Relaxed structures from a DFT study of CO2 adsorbed on bare W(110)

They can include metastable forms and reference structures, such as a clean host or a free molecule. Learned potentials proposed many of the starting structures, and made any amorphous part.

A slab (CO2W64), relaxed in r2SCAN+rVV10 with the first 32 atoms held:
67
Lattice="10.9511 0 0 -3.6504 10.3248 0 0 0 24" pbc="T T F"
W 0.913 1.291 5
W 3.65 1.291 5
W 6.388 1.291 5
W 9.126 1.291 5
W 0 3.872 5
W 2.738 3.872 5
W 5.476 3.872 5
W 8.213 3.872 5
W -0.913 6.453 5
W 1.825 6.453 5
W 4.563 6.453 5
W 7.301 6.453 5
W -1.825 9.034 5
W 0.913 9.034 5
W 3.65 9.034 5
W 6.388 9.034 5
W 0 0 7.235
W 2.738 0 7.235
W 5.476 0 7.235
W 8.213 0 7.235
W -0.913 2.581 7.235
W 1.825 2.581 7.235
W 4.563 2.581 7.235
W 7.301 2.581 7.235
W -1.825 5.162 7.235
W 0.913 5.162 7.235
W 3.65 5.162 7.235
W 6.388 5.162 7.235
W -2.738 7.744 7.235
W 0 7.744 7.235
W 2.738 7.744 7.235
W 5.476 7.744 7.235
W 5.452 3.831 9.425
W 0.907 1.301 9.478
W 3.647 1.284 9.477
W 6.392 1.28 9.476
W 9.125 1.295 9.475
W -0.021 3.883 9.483
W 2.725 3.871 9.475
W 8.2 3.88 9.494
W 4.572 6.449 9.491
W -0.925 6.459 9.489
W 1.824 6.453 9.469
W 7.294 6.467 9.495
W 0.923 9.033 9.475
W 3.676 9.02 9.491
W 6.397 9.033 9.49
W -1.813 9.057 9.45
W 0.01 0.011 11.625
W 2.739 0.009 11.622
W 5.481 0.004 11.64
W 1.814 2.589 11.637
W 4.561 2.573 11.616
W 7.301 2.565 11.643
W 10.019 2.611 11.642
W 3.632 5.147 11.623
W 6.31 5.078 11.633
W 0.884 5.19 11.636
W 2.761 7.73 11.638
W 0.043 7.767 11.623
W 4.58 10.32 11.644
W -1.812 5.189 11.728
W -2.678 7.81 11.653
W 5.451 7.764 11.828
C 6.829 6.41 13.167
O 8.213 6.506 13.31
O 6.101 7.299 13.773

A slab (CO2W64), relaxed in r2SCAN+rVV10 with the first 32 atoms held:
67
Lattice="10.9511 0 0 -3.6504 10.3248 0 0 0 24" pbc="T T F"
W 0.913 1.291 5
W 3.65 1.291 5
W 6.388 1.291 5
W 9.126 1.291 5
W 0 3.872 5
W 2.738 3.872 5
W 5.476 3.872 5
W 8.213 3.872 5
W -0.913 6.453 5
W 1.825 6.453 5
W 4.563 6.453 5
W 7.301 6.453 5
W -1.825 9.034 5
W 0.913 9.034 5
W 3.65 9.034 5
W 6.388 9.034 5
W 0 0 7.235
W 2.738 0 7.235
W 5.476 0 7.235
W 8.213 0 7.235
W -0.913 2.581 7.235
W 1.825 2.581 7.235
W 4.563 2.581 7.235
W 7.301 2.581 7.235
W -1.825 5.162 7.235
W 0.913 5.162 7.235
W 3.65 5.162 7.235
W 6.388 5.162 7.235
W -2.738 7.744 7.235
W 0 7.744 7.235
W 2.738 7.744 7.235
W 5.476 7.744 7.235
W 0.916 1.287 9.472
W 3.639 1.277 9.467
W 6.387 1.291 9.48
W 9.131 1.289 9.477
W 0.006 3.869 9.484
W 2.75 3.863 9.502
W 5.484 3.887 9.467
W 8.219 3.87 9.474
W 1.83 6.448 9.484
W -0.919 6.458 9.467
W 4.568 6.452 9.471
W 7.301 6.453 9.483
W -1.825 9.034 9.483
W 0.916 9.029 9.474
W 3.654 9.03 9.477
W 6.389 9.034 9.486
W 0.016 0.004 11.641
W 2.737 0.011 11.625
W 7.331 2.572 11.649
W 10.034 2.577 11.627
W -1.82 5.159 11.636
W 6.378 5.16 11.625
W -2.738 7.744 11.647
W 0.005 7.74 11.636
W 2.741 7.75 11.627
W 5.477 7.728 11.641
W 1.845 10.299 11.649
W 4.579 10.314 11.639
W 4.658 2.515 11.698
W 1.84 2.593 11.707
W 3.644 5.145 11.707
W 0.846 5.21 11.653
O 2.164 4.277 12.852
C 4.447 2.671 13.71
O 4.334 2.755 14.852

A slab (CO2W64), relaxed in rev-vdW-DF2 with the first 32 atoms held:
67
Lattice="10.9873 0 0 -3.6624 10.3589 0 0 0 24.0792" pbc="T T F"
W 0.916 1.295 5.016
W 3.662 1.295 5.016
W 6.409 1.295 5.016
W 9.156 1.295 5.016
W 0 3.885 5.016
W 2.747 3.885 5.016
W 5.494 3.885 5.016
W 8.24 3.885 5.016
W -0.916 6.474 5.016
W 1.831 6.474 5.016
W 4.578 6.474 5.016
W 7.325 6.474 5.016
W -1.831 9.064 5.016
W 0.916 9.064 5.016
W 3.662 9.064 5.016
W 6.409 9.064 5.016
W 0 0 7.259
W 2.747 0 7.259
W 5.494 0 7.259
W 8.24 0 7.259
W -0.916 2.59 7.259
W 1.831 2.59 7.259
W 4.578 2.59 7.259
W 7.325 2.59 7.259
W -1.831 5.179 7.259
W 0.916 5.179 7.259
W 3.662 5.179 7.259
W 6.409 5.179 7.259
W -2.747 7.77 7.259
W 0 7.77 7.259
W 2.747 7.77 7.259
W 5.494 7.77 7.259
W 5.469 3.842 9.449
W 0.91 1.305 9.506
W 3.659 1.288 9.506
W 6.415 1.284 9.503
W 9.155 1.3 9.504
W -0.022 3.896 9.512
W 2.735 3.885 9.502
W 8.227 3.894 9.522
W -0.928 6.481 9.517
W 1.83 6.474 9.498
W 4.589 6.47 9.521
W 7.318 6.489 9.521
W 3.689 9.049 9.519
W -1.817 9.09 9.476
W 0.927 9.063 9.503
W 6.418 9.062 9.519
W 4.577 2.58 11.65
W 0.014 0.012 11.66
W 2.75 0.01 11.657
W 5.5 0.002 11.673
W 1.82 2.598 11.668
W 7.323 2.572 11.675
W 10.051 2.619 11.675
W 6.334 5.093 11.661
W 0.888 5.207 11.671
W 3.643 5.161 11.658
W -2.687 7.839 11.678
W 0.045 7.796 11.656
W 2.771 7.754 11.673
W 4.597 10.354 11.677
W -1.814 5.205 11.758
W 5.465 7.794 11.856
C 6.852 6.434 13.196
O 8.245 6.525 13.348
O 6.116 7.322 13.812

A slab (CO2W64), relaxed in vdW-DF2 with the first 32 atoms held:
67
Lattice="11.2424 0 0 -3.7475 10.5994 0 0 0 24.6384" pbc="T T F"
W 0.937 1.325 5.133
W 3.747 1.325 5.133
W 6.558 1.325 5.133
W 9.369 1.325 5.133
W 0 3.975 5.133
W 2.811 3.975 5.133
W 5.622 3.975 5.133
W 8.431 3.975 5.133
W -0.937 6.625 5.133
W 1.873 6.625 5.133
W 4.684 6.625 5.133
W 7.495 6.625 5.133
W -1.874 9.274 5.133
W 0.937 9.274 5.133
W 3.747 9.274 5.133
W 6.558 9.274 5.133
W 0 0 7.427
W 2.811 0 7.427
W 5.622 0 7.427
W 8.431 0 7.427
W -0.937 2.65 7.427
W 1.873 2.65 7.427
W 4.684 2.65 7.427
W 7.495 2.65 7.427
W -1.874 5.299 7.427
W 0.937 5.299 7.427
W 3.747 5.299 7.427
W 6.558 5.299 7.427
W -2.811 7.95 7.427
W 0 7.95 7.427
W 2.811 7.95 7.427
W 5.622 7.95 7.427
W 0.931 1.336 9.729
W 3.744 1.318 9.729
W 6.563 1.314 9.727
W 9.368 1.331 9.727
W 5.595 3.93 9.669
W -0.023 3.987 9.734
W 2.797 3.975 9.725
W 8.416 3.986 9.749
W -0.951 6.631 9.741
W 1.872 6.623 9.72
W 4.698 6.62 9.748
W -1.859 9.302 9.698
W 0.948 9.274 9.726
W 3.777 9.258 9.743
W 6.567 9.272 9.747
W 7.487 6.64 9.756
W 0.02 0.017 11.934
W 2.816 0.018 11.933
W 5.629 0.003 11.948
W 4.681 2.635 11.925
W 7.486 2.632 11.949
W 1.861 2.659 11.945
W 0.905 5.331 11.946
W 3.727 5.273 11.928
W 2.838 7.932 11.947
W 0.047 7.984 11.928
W 10.281 2.683 11.95
W 6.466 5.2 11.952
W -1.843 5.315 12.03
W -2.73 8.047 11.96
W 4.707 10.594 11.954
W 5.572 7.984 12.13
C 6.989 6.556 13.528
O 8.404 6.67 13.633
O 6.271 7.454 14.139

A slab (CO2W64), relaxed in rev-vdW-DF2 with the first 32 atoms held:
67
Lattice="10.9873 0 0 -3.6624 10.3589 0 0 0 24.0792" pbc="T T F"
W 0.916 1.295 5.016
W 3.662 1.295 5.016
W 6.409 1.295 5.016
W 9.156 1.295 5.016
W 0 3.885 5.016
W 2.747 3.885 5.016
W 5.494 3.885 5.016
W 8.24 3.885 5.016
W -0.916 6.474 5.016
W 1.831 6.474 5.016
W 4.578 6.474 5.016
W 7.325 6.474 5.016
W -1.831 9.064 5.016
W 0.916 9.064 5.016
W 3.662 9.064 5.016
W 6.409 9.064 5.016
W 0 0 7.259
W 2.747 0 7.259
W 5.494 0 7.259
W 8.24 0 7.259
W -0.916 2.59 7.259
W 1.831 2.59 7.259
W 4.578 2.59 7.259
W 7.325 2.59 7.259
W -1.831 5.179 7.259
W 0.916 5.179 7.259
W 3.662 5.179 7.259
W 6.409 5.179 7.259
W -2.747 7.77 7.259
W 0 7.77 7.259
W 2.747 7.77 7.259
W 5.494 7.77 7.259
W 0.917 1.287 9.499
W 3.648 1.278 9.496
W 6.4 1.303 9.512
W 9.155 1.297 9.505
W 0.007 3.88 9.51
W 2.764 3.873 9.531
W 5.487 3.887 9.509
W 8.236 3.895 9.513
W -0.913 6.473 9.497
W 1.841 6.465 9.509
W 4.599 6.474 9.502
W 7.338 6.492 9.474
W -1.829 9.063 9.511
W 0.917 9.059 9.503
W 3.664 9.062 9.501
W 6.405 9.07 9.513
W 0.012 0.002 11.668
W 8.247 0.003 11.674
W 1.864 2.591 11.728
W 7.385 2.582 11.676
W 10.072 2.584 11.661
W -1.822 5.17 11.671
W 0.86 5.216 11.69
W 3.64 5.21 11.738
W 8.229 7.749 11.658
W 0 7.758 11.668
W 2.753 7.762 11.657
W 5.488 7.763 11.669
W 1.836 10.34 11.666
W -0.925 10.357 11.666
W 4.634 2.494 11.755
W 6.364 5.148 11.754
O 2.212 4.265 12.897
C 5.56 3.952 13.137
O 4.934 3.107 13.845

A slab (CO2W64), relaxed in vdW-DF2 with the first 32 atoms held:
67
Lattice="11.2424 0 0 -3.7475 10.5994 0 0 0 24.6384" pbc="T T F"
W 0.937 1.325 5.133
W 3.747 1.325 5.133
W 6.558 1.325 5.133
W 9.369 1.325 5.133
W 0 3.975 5.133
W 2.811 3.975 5.133
W 5.622 3.975 5.133
W 8.431 3.975 5.133
W -0.937 6.625 5.133
W 1.873 6.625 5.133
W 4.684 6.625 5.133
W 7.495 6.625 5.133
W -1.874 9.274 5.133
W 0.937 9.274 5.133
W 3.747 9.274 5.133
W 6.558 9.274 5.133
W 0 0 7.427
W 2.811 0 7.427
W 5.622 0 7.427
W 8.431 0 7.427
W -0.937 2.65 7.427
W 1.873 2.65 7.427
W 4.684 2.65 7.427
W 7.495 2.65 7.427
W -1.874 5.299 7.427
W 0.937 5.299 7.427
W 3.747 5.299 7.427
W 6.558 5.299 7.427
W -2.811 7.95 7.427
W 0 7.95 7.427
W 2.811 7.95 7.427
W 5.622 7.95 7.427
W 0.941 1.318 9.723
W 3.735 1.31 9.725
W 6.551 1.333 9.733
W 9.37 1.325 9.727
W 0.006 3.972 9.735
W 5.613 3.977 9.738
W 8.425 3.988 9.738
W -0.935 6.625 9.72
W 1.88 6.616 9.732
W 4.708 6.625 9.727
W 7.509 6.643 9.698
W -1.871 9.273 9.736
W 0.937 9.271 9.728
W 3.749 9.271 9.724
W 6.555 9.282 9.736
W 2.827 3.965 9.754
W 0.014 0 11.943
W 2.798 0.003 11.944
W 7.576 2.627 11.944
W 10.307 2.638 11.934
W 9.371 5.289 11.947
W -0.002 7.939 11.944
W 2.818 7.943 11.929
W 5.619 7.94 11.946
W 8.417 7.923 11.933
W 1.877 10.586 11.941
W 4.692 10.596 11.949
W 4.758 2.547 12.029
W 1.916 2.644 12.004
W 0.853 5.349 11.967
W 6.49 5.256 12.048
W 3.709 5.352 12.01
O 2.248 4.375 13.176
C 5.707 4.065 13.492
O 5.103 3.247 14.223
